Relaxed structures: I4/mcm Cr5B3(101) on P43212 ZnP2(001)

4 cells of Cr5B3(101) on 5 of ZnP2(001), with [10-1] along [120]; the film is strained by +4.2% and +0.4% in the plane and −0.7% along its normal. The learned potential PET-MAD placed the film on the substrate, for up to three pairs of terminations. DFT then relaxed up to 6 Å on each side of the interface, with the rest of the substrate held and the rest of the film rigid, and the same atoms of each slab alone.

The interface (60 B, 100 Cr, 80 P and 40 Zn atoms), relaxed in r2SCAN+rVV10:
280
Lattice="5.0366 10.0732 0 -10.0732 5.0366 0 0 0 43.2" pbc="T T F"
P -1.407 1.012 7.224
P -6.443 6.048 7.224
P -1.407 6.048 7.224
P -6.443 11.085 7.224
P -1.407 11.085 7.224
Zn -8.041 4.403 7.632
Zn -3.005 4.403 7.632
Zn 2.032 4.403 7.632
Zn -3.005 9.44 7.632
Zn 2.032 9.44 7.632
P -2.405 2.392 8.574
P -10.039 5.072 8.619
P -5.003 5.072 8.619
P 0.034 5.072 8.619
P -7.441 7.429 8.574
P -2.405 7.429 8.574
P 2.632 7.429 8.574
P -5.003 10.109 8.619
P 0.034 10.109 8.619
P -2.405 12.465 8.574
P -9.102 6.626 9.817
P -4.066 6.626 9.817
P 0.971 6.626 9.817
P -4.066 11.663 9.817
P 0.971 11.663 9.817
Zn -5.735 3.268 9.964
Zn -0.698 3.268 9.964
Zn -5.735 8.305 9.964
Zn -0.698 8.305 9.964
Zn -5.735 13.341 9.964
Zn -8.33 5.718 11.817
Zn -3.293 5.718 11.817
Zn 1.743 5.718 11.817
Zn -3.293 10.755 11.817
Zn 1.743 10.755 11.817
P -6.642 4.037 11.97
P -1.606 4.037 11.97
P -6.642 9.074 11.97
P -1.606 9.074 11.97
P 3.431 9.074 11.97
P -2.477 2.422 13.199
P -5.078 4.94 13.165
P -0.042 4.94 13.165
P -7.513 7.459 13.199
P -2.477 7.459 13.199
P 2.56 7.459 13.199
P -5.078 9.977 13.165
P -0.042 9.977 13.165
P -2.477 12.495 13.199
P -5.078 15.014 13.165
P -0.913 1.519 14.393
P -5.949 6.556 14.393
P -0.913 6.556 14.393
P -5.949 11.592 14.393
P -0.913 11.592 14.393
Zn -4.262 3.2 14.547
Zn 0.775 3.2 14.547
Zn -4.262 8.236 14.547
Zn 0.775 8.236 14.547
Zn -4.262 13.273 14.547
Zn -6.873 5.811 16.408
Zn -1.837 5.811 16.408
Zn -6.873 10.848 16.408
Zn -1.837 10.848 16.408
Zn 3.2 10.848 16.408
P -3.518 4.124 16.562
P 1.519 4.124 16.562
P -3.518 9.16 16.562
P 1.519 9.161 16.562
P -3.518 14.197 16.562
P -2.615 2.56 17.756
P -5.133 4.995 17.791
P -0.096 4.995 17.791
P -7.651 7.597 17.756
P -2.615 7.597 17.756
P 2.422 7.597 17.756
P -5.133 10.032 17.791
P -0.096 10.032 17.791
P 4.94 10.032 17.791
P -2.615 12.633 17.756
P -6.021 3.419 18.958
P -1.024 3.451 19.045
P -6.011 8.454 18.979
P -1.019 8.475 19.025
P 4.03 8.475 18.975
Zn 0.653 1.782 19.075
Zn 0.64 6.793 19.105
Zn -4.351 11.815 19.116
Zn 0.671 11.818 19.136
Zn -4.289 6.742 19.227
Zn 3.152 9.553 20.828
Zn -6.751 4.353 20.933
Zn -6.839 9.459 20.894
P -8.431 6.019 20.987
P 1.538 6.084 21.134
P -3.388 10.976 21.053
Zn -1.751 4.281 21.221
Zn -1.773 9.192 21.189
P 1.443 11.16 21.25
P -3.381 6.04 21.35
P -0.019 0.155 22.092
P -7.466 7.603 22.175
P 2.44 7.79 22.171
P -5.129 10.379 22.191
P -2.594 12.663 22.188
P -5.068 5.144 22.375
P 0.218 5.029 22.499
P -0.035 10.157 22.514
P -2.754 2.558 22.644
P -2.56 7.58 22.729
P -4.217 13.619 23.276
P 1.106 3.253 23.552
Zn -5.968 12.101 23.605
P 1.28 8.799 23.693
Zn -0.711 1.67 23.757
P -4.413 3.61 23.831
Zn -5.947 6.77 23.817
Zn -1.063 11.829 23.763
Zn -0.812 6.528 23.859
P -4.794 9.452 24.084
B 2.37 9.745 24.974
Cr -3.406 1.749 25.112
Cr -3.436 7.992 25.053
B -7.857 8.522 25.107
Cr 1.315 5.528 25.199
B -2.612 5.991 25.189
B -2.619 12.327 25.165
Cr -3.571 14.336 25.309
B -6.867 5.395 25.432
B 3.113 6.63 25.447
B -1.773 2.869 25.504
B -1.839 9.152 25.477
Cr -6.047 3.431 25.864
Cr -3.557 4.116 25.885
Cr 1.281 7.782 25.885
Cr -6.182 9.692 25.878
Cr -3.609 10.369 25.885
Cr -8.692 6.539 25.981
Cr -1.157 0.845 26.079
Cr -1.156 7.194 26.18
Cr -6.398 7.312 26.227
Cr 3.721 8.547 26.218
Cr -1.253 4.794 26.252
Cr -1.32 11.079 26.255
B -5.417 5.35 26.433
B -0.39 9.147 26.407
B -5.446 11.622 26.41
B -0.35 2.818 26.454
Cr 1.447 10.222 26.849
Cr 1.426 3.938 26.949
Cr -3.628 6.415 26.899
Cr -3.644 12.729 26.891
B -4.635 8.443 27.114
B 0.43 12.242 27.097
B 0.426 5.946 27.183
B -4.651 14.744 27.17
Cr -2.383 2.567 27.514
Cr -7.382 5.054 27.517
Cr 2.665 6.309 27.471
Cr -2.404 8.847 27.527
B -2.658 4.678 27.812
B -7.702 7.189 27.82
B 2.352 8.438 27.767
B -2.68 10.971 27.804
Cr 0.32 1.652 28.213
Cr -4.721 4.158 28.183
Cr 0.297 7.974 28.21
Cr -4.748 10.454 28.169
Cr -5.596 6.51 28.342
Cr -0.565 10.286 28.34
Cr -5.613 12.793 28.333
Cr -0.571 3.97 28.367
Cr -1.463 6.362 28.476
Cr -6.486 8.863 28.485
Cr 3.571 10.123 28.456
Cr -1.45 12.65 28.461
B 1.502 3.296 28.937
B -3.539 5.815 28.917
B 1.501 9.604 28.893
B -3.548 12.11 28.914
Cr 1.249 5.461 29.227
Cr -3.794 7.977 29.206
Cr 1.242 11.752 29.202
Cr -3.777 14.271 29.217
B -1.537 2.05 29.529
B -6.557 4.572 29.521
B -1.533 8.36 29.532
B -6.573 10.877 29.507
Cr -2.581 4.098 29.845
Cr -7.611 6.597 29.848
Cr 2.453 7.871 29.829
Cr -2.577 10.395 29.843
B -0.709 5.182 30.139
B -5.746 7.7 30.139
B 4.327 8.959 30.139
B -0.709 11.478 30.139
Cr 0.117 3.204 30.583
Cr -4.92 5.722 30.583
Cr 0.117 9.499 30.583
Cr -4.92 12.018 30.583
Cr -2.505 6.423 30.699
Cr -7.542 8.941 30.699
Cr 2.532 10.2 30.699
Cr -2.505 12.719 30.699
Cr -0.092 0.834 30.811
Cr -5.129 3.352 30.811
Cr -0.092 7.13 30.811
Cr -5.129 9.648 30.811
B 0.736 5.15 31.258
B -4.301 7.668 31.258
B 0.736 11.446 31.258
B -4.301 13.964 31.258
Cr -2.427 2.459 31.551
Cr -7.464 4.977 31.551
Cr 2.61 6.236 31.551
Cr -2.427 8.755 31.551
B -3.484 4.482 31.859
B -8.52 7 31.859
B 1.553 8.259 31.859
B -3.484 10.778 31.859
Cr -1.236 4.864 32.178
Cr -6.273 7.382 32.178
Cr 3.8 8.641 32.178
Cr -1.236 11.16 32.178
B -1.463 7.012 32.495
B -6.499 9.53 32.495
B 3.574 10.789 32.495
B -1.463 13.308 32.495
Cr 1.49 3.955 32.916
Cr -3.546 6.473 32.916
Cr 1.49 10.251 32.916
Cr -3.546 12.769 32.916
Cr -4.434 2.557 33.083
Cr -9.471 5.075 33.083
Cr 0.603 6.334 33.083
Cr -4.434 8.852 33.083
Cr -0.271 2.357 33.196
Cr -5.307 4.875 33.196
Cr -0.271 8.652 33.196
Cr -5.307 11.171 33.196
B -2.348 1.847 33.598
B -7.385 4.365 33.598
B 2.688 5.624 33.598
B -2.348 8.143 33.598
Cr -2.626 4.005 33.849
Cr -7.662 6.524 33.849
Cr 2.411 7.783 33.849
Cr -2.626 10.301 33.849
B -0.349 4.381 34.164
B -5.386 6.899 34.164
B -0.349 10.677 34.164
B -5.386 13.195 34.164
Cr -1.446 6.35 34.529
Cr -6.483 8.868 34.529
Cr 3.59 10.127 34.529
Cr -1.447 12.646 34.529
B 0.397 1.196 35.078
B -4.64 3.715 35.078
Cr 1.3 5.522 35.142
B 0.397 7.492 35.078
Cr -3.736 8.04 35.142
B -4.64 10.011 35.078
Cr 1.3 11.818 35.142
Cr -3.736 14.336 35.142
Cr -1.318 2.639 35.332
Cr 1.213 3.157 35.309
Cr -6.354 5.157 35.332
Cr -3.823 5.675 35.309
Cr -1.318 8.934 35.332
Cr 1.213 9.453 35.309
Cr -6.354 11.453 35.332
Cr -3.823 11.971 35.309
B -3.11 3.695 35.924
B -8.147 6.213 35.924
B 1.927 7.472 35.924
B -3.11 9.991 35.924
Cr -1.317 4.781 36.013
Cr -6.354 7.299 36.013
Cr 3.719 8.558 36.013
Cr -1.317 11.076 36.013

The strained slab of I4/mcm Cr5B3(101) alone (60 B and 100 Cr atoms), relaxed in r2SCAN+rVV10:
160
Lattice="5.0366 10.0732 0 -10.0732 5.0366 0 0 0 24" pbc="T T F"
B -2.587 6.022 6.58
B -7.623 8.541 6.58
B 2.45 9.8 6.58
B -2.587 12.318 6.58
Cr 1.462 5.442 6.735
Cr -3.575 7.961 6.735
Cr 1.462 11.738 6.735
Cr -3.575 14.257 6.735
B -1.883 2.857 6.872
B -6.92 5.375 6.872
B 3.153 6.635 6.872
B -1.883 9.153 6.872
Cr -1.116 0.921 7.408
Cr -6.153 3.439 7.409
Cr -3.638 4.079 7.374
Cr -8.675 6.598 7.374
Cr -1.116 7.216 7.409
Cr 1.399 7.857 7.374
Cr -6.153 9.735 7.409
Cr -3.638 10.375 7.374
B -0.387 2.868 7.736
Cr -1.336 4.804 7.657
B -5.424 5.386 7.736
Cr -6.373 7.322 7.657
Cr 3.7 8.581 7.657
B -0.387 9.164 7.736
Cr -1.336 11.1 7.657
B -5.424 11.682 7.736
Cr 1.38 3.956 8.308
Cr -3.657 6.474 8.308
Cr 1.38 10.252 8.308
Cr -3.657 12.77 8.308
B 0.362 5.974 8.574
B -4.675 8.492 8.574
B 0.362 12.27 8.574
B -4.675 14.788 8.574
Cr -2.394 2.555 8.935
Cr -7.431 5.073 8.935
Cr 2.643 6.332 8.935
Cr -2.394 8.85 8.935
B -2.683 4.684 9.222
B -7.719 7.202 9.222
B 2.354 8.461 9.222
B -2.683 10.98 9.222
Cr 0.288 1.676 9.607
Cr -4.749 4.194 9.607
Cr 0.288 7.971 9.607
Cr -4.749 10.49 9.608
Cr -0.594 3.976 9.767
Cr -5.63 6.494 9.767
Cr -0.594 10.271 9.767
Cr -5.63 12.79 9.767
Cr -1.464 6.358 9.886
Cr -6.501 8.877 9.886
Cr 3.572 10.136 9.886
Cr -1.464 12.654 9.886
B 1.48 3.314 10.334
B -3.557 5.832 10.334
B 1.48 9.61 10.334
B -3.557 12.128 10.334
Cr 1.233 5.472 10.636
Cr -3.804 7.991 10.636
Cr 1.233 11.768 10.636
Cr -3.804 14.286 10.636
B -1.553 2.065 10.945
B -6.59 4.583 10.945
B -1.553 8.361 10.945
B -6.59 10.879 10.945
Cr -2.606 4.104 11.256
Cr -7.643 6.623 11.256
Cr 2.43 7.882 11.256
Cr -2.606 10.4 11.256
B -0.73 5.191 11.557
B -5.767 7.709 11.557
B 4.306 8.968 11.557
B -0.73 11.487 11.557
Cr 0.095 3.213 12.001
Cr -4.941 5.731 12.001
Cr 0.096 9.508 12.001
Cr -4.941 12.027 12.001
Cr -2.526 6.432 12.116
Cr -7.563 8.95 12.116
Cr 2.51 10.209 12.116
Cr -2.526 12.728 12.116
Cr -0.114 0.843 12.229
Cr -5.15 3.361 12.229
Cr -0.114 7.139 12.229
Cr -5.15 9.657 12.229
B 0.714 5.159 12.675
B -4.322 7.677 12.675
B 0.714 11.455 12.675
B -4.322 13.973 12.675
Cr -2.448 2.468 12.968
Cr -7.485 4.986 12.968
Cr 2.588 6.245 12.968
Cr -2.448 8.764 12.968
B -3.505 4.491 13.277
B -8.542 7.009 13.277
B 1.532 8.268 13.277
B -3.505 10.787 13.277
Cr -1.258 4.873 13.595
Cr -6.294 7.391 13.595
Cr 3.779 8.65 13.595
Cr -1.258 11.169 13.595
B -1.484 7.021 13.912
B -6.521 9.539 13.912
B 3.552 10.798 13.912
B -1.484 13.317 13.912
Cr 1.469 3.964 14.333
Cr -3.568 6.482 14.333
Cr 1.469 10.26 14.333
Cr -3.568 12.778 14.333
Cr -4.455 2.566 14.5
Cr -9.492 5.084 14.5
Cr 0.581 6.343 14.5
Cr -4.455 8.861 14.5
Cr -0.292 2.365 14.614
Cr -5.329 4.884 14.614
Cr -0.292 8.661 14.614
Cr -5.329 11.18 14.614
B -2.37 1.856 15.015
B -7.406 4.374 15.015
B 2.667 5.633 15.015
B -2.37 8.152 15.015
Cr -2.647 4.014 15.267
Cr -7.684 6.532 15.267
Cr 2.39 7.792 15.267
Cr -2.647 10.31 15.267
B -0.37 4.39 15.582
B -5.407 6.908 15.582
B -0.37 10.685 15.582
B -5.407 13.204 15.582
Cr -1.468 6.359 15.947
Cr -6.504 8.877 15.947
Cr 3.569 10.136 15.947
Cr -1.468 12.655 15.947
B 0.375 1.205 16.495
B -4.661 3.724 16.495
B 0.375 7.501 16.495
B -4.661 10.02 16.495
Cr 1.279 5.531 16.559
Cr -3.758 8.049 16.559
Cr 1.279 11.827 16.559
Cr -3.758 14.345 16.559
Cr -1.339 2.648 16.75
Cr 1.192 3.166 16.726
Cr -6.376 5.166 16.75
Cr -3.845 5.684 16.726
Cr -1.339 8.943 16.75
Cr 1.192 9.461 16.726
Cr -6.376 11.462 16.75
Cr -3.845 11.98 16.726
B -3.131 3.704 17.342
B -8.168 6.222 17.342
B 1.905 7.481 17.342
B -3.131 9.999 17.342
Cr -1.339 4.79 17.43
Cr -6.375 7.308 17.43
Cr 3.698 8.567 17.43
Cr -1.339 11.085 17.43
